Relaxed crystal structures

CaTa4O11 (P6322), relaxed in r2SCAN+U:
{"group": "P6_322", "cell": {"a": 6.221, "c": 12.287}, "sites": [["Ta", "6g", 0.3585, 0, 0], ["Ta", "2c", "1/3", "2/3", 0.25], ["Ca", "2d", "2/3", "1/3", 0.25], ["O", "6g", 0.7543, 0, 0], ["O", "4f", "1/3", "2/3", 0.966], ["O", "12i", 0.3798, 0.9455, 0.1557]]}

Cu2Ta4O11 (C2/c), relaxed in r2SCAN+U:
{"group": "C2/c", "cell": {"a": 10.655, "b": 6.321, "c": 12.977, "beta": 106.97}, "sites": [["Cu", "4a", 0, 0, 0], ["Cu", "4c", 0.25, 0.25, 0], ["Ta", "4d", 0.25, 0.25, 0.5], ["Ta", "4e", 0, 0.3937, 0.25], ["Ta", "8f", 0.1838, 0.0727, 0.7521], ["O", "4e", 0, 0.9684, 0.25], ["O", "8f", 0.0838, 0.338, 0.4017], ["O", "8f", 0.1288, 0.3826, 0.7501], ["O", "8f", 0.1562, 0.2406, 0.2234], ["O", "8f", 0.158, 0.1017, 0.5939], ["O", "8f", 0.2409, 0.0137, 0.9098]]}

Cu2Ta4O11 (C2/c), relaxed in PBEsol:
{"group": "C2/c", "cell": {"a": 10.631, "b": 6.284, "c": 13.021, "beta": 107.21}, "sites": [["Cu", "4a", 0, 0, 0], ["Cu", "4c", 0.25, 0.25, 0], ["Ta", "4d", 0.25, 0.25, 0.5], ["Ta", "4e", 0, 0.3904, 0.25], ["Ta", "8f", 0.1843, 0.0731, 0.7522], ["O", "4e", 0, 0.9704, 0.25], ["O", "8f", 0.0842, 0.3385, 0.4013], ["O", "8f", 0.1291, 0.3841, 0.7497], ["O", "8f", 0.1561, 0.2397, 0.2228], ["O", "8f", 0.1549, 0.104, 0.5933], ["O", "8f", 0.2413, 0.0178, 0.9108]]}

Cu2Nb4O11 (Cc), relaxed in r2SCAN+U:
{"group": "Cc", "cell": {"a": 10.592, "b": 6.363, "c": 13.004, "beta": 106.65}, "sites": [["Cu", "4a", 0, -0.063, 0], ["Cu", "4a", 0.2638, 0.256, 0.0116], ["Nb", "4a", 0.2764, 0.236, 0.5099], ["Nb", "4a", 0.013, 0.3943, 0.2749], ["Nb", "4a", 0.1902, 0.0759, 0.7574], ["Nb", "4a", 0.8223, 0.0748, 0.7536], ["O", "4a", 0.0081, 0.9586, 0.2637], ["O", "4a", 0.0882, 0.3256, 0.4208], ["O", "4a", 0.9254, 0.3395, 0.116], ["O", "4a", 0.1356, 0.3857, 0.7685], ["O", "4a", 0.877, 0.3885, 0.7651], ["O", "4a", 0.1626, 0.2385, 0.2383], ["O", "4a", 0.8501, 0.235, 0.2887], ["O", "4a", 0.1652, 0.1096, 0.6077], ["O", "4a", 0.8527, 0.0971, 0.9198], ["O", "4a", 0.2537, 0.0181, 0.9248], ["O", "4a", 0.7687, 0.0152, 0.6027]]}

Cu3Ta7O19 (P-1), relaxed in r2SCAN+U:
{"group": "P-1", "cell": {"a": 6.459, "b": 6.154, "c": 10.312, "alpha": 95.56, "beta": 95.46, "gamma": 121.24}, "sites": [["Ta", "1a", 0, 0, 0], ["Cu", "1d", 0.5, 0, 0], ["Cu", "1c", 0, 0.5, 0], ["Cu", "1e", 0.5, 0.5, 0], ["Ta", "2i", 0.4291, 0.4311, 0.3122], ["Ta", "2i", 0.7588, 0.0637, 0.3103], ["Ta", "2i", 0.125, 0.7994, 0.3136], ["O", "2i", -0.0406, 0.438, 0.3085], ["O", "2i", 0.7647, 0.7087, 0.3011], ["O", "2i", 0.4969, 0.1598, 0.2917], ["O", "2i", 0.1036, 0.1303, 0.3262], ["O", "2i", 0.4063, 0.7409, 0.2929], ["O", "2i", 0.2802, 0.3189, 0.113], ["O", "2i", 0.7587, 0.0064, 0.1096], ["O", "2i", 0.0598, 0.7902, 0.1152], ["O", "1h", 0.5, 0.5, 0.5], ["O", "2i", 0.7877, 0.1071, 0.4982]]}

Cu2Ta4O11 (P21), relaxed in r2SCAN+U:
{"group": "P2_1", "cell": {"a": 6.311, "b": 12.296, "c": 6.384, "beta": 122.15}, "sites": [["Ta", "2a", -0.009, 0.005, -0.0116], ["Cu", "2a", 0.4947, 0.0015, -0.0045], ["Cu", "2a", 0.0122, 0.0033, 0.4989], ["Ta", "2a", 0.307, 0.2485, 0.3228], ["Ta", "2a", 0.6647, 0.2538, 0.9766], ["Ta", "2a", 0.0287, 0.2543, 0.6949], ["O", "2a", 0.8958, 0.2512, 0.3275], ["O", "2a", 0.6571, 0.2506, 0.542], ["O", "2a", 0.3924, 0.2502, 0.0521], ["O", "2a", -0.0202, 0.2486, -0.0208], ["O", "2a", 0.3275, 0.2533, 0.6527], ["O", "2a", 0.2314, 0.0946, 0.2746], ["O", "2a", 0.2298, 0.4045, 0.266], ["O", "2a", 0.7017, 0.092, 0.9441], ["O", "2a", 0.7096, 0.4108, 0.95], ["O", "2a", 0.0344, 0.0913, 0.7483], ["O", "2a", 0.033, 0.4113, 0.7548]]}

CuTa2O6 (Immm), relaxed in r2SCAN+U:
{"group": "Immm", "cell": {"a": 7.46, "b": 7.554, "c": 7.562}, "sites": [["Ta", "8k", 0.25, 0.25, 0.25], ["Cu", "2b", 0, 0.5, 0.5], ["Cu", "2d", 0.5, 0, 0.5], ["O", "8l", 0, 0.1972, 0.2945], ["O", "8m", 0.3073, 0, 0.1784], ["O", "8n", 0.1872, 0.3153, 0]]}

Cu2Ta4O11 (C2221), relaxed in r2SCAN+U:
{"group": "C222_1", "cell": {"a": 6.207, "b": 10.786, "c": 12.498}, "sites": [["Ta", "4a", 0.357, 0, 0], ["Ta", "8c", 0.8132, 0.1809, -0.0038], ["Ta", "4b", 0, 0.3293, 0.25], ["Cu", "8c", 0.7827, 0.5961, 0.249], ["O", "4a", 0.7445, 0, 0], ["O", "8c", 0.1182, 0.8761, -0.0001], ["O", "8c", -0.0059, 0.3338, 0.9714], ["O", "8c", 0.8871, 0.4701, 0.157], ["O", "8c", 0.8426, 0.2123, 0.1568], ["O", "8c", 0.2463, 0.3178, 0.1527]]}
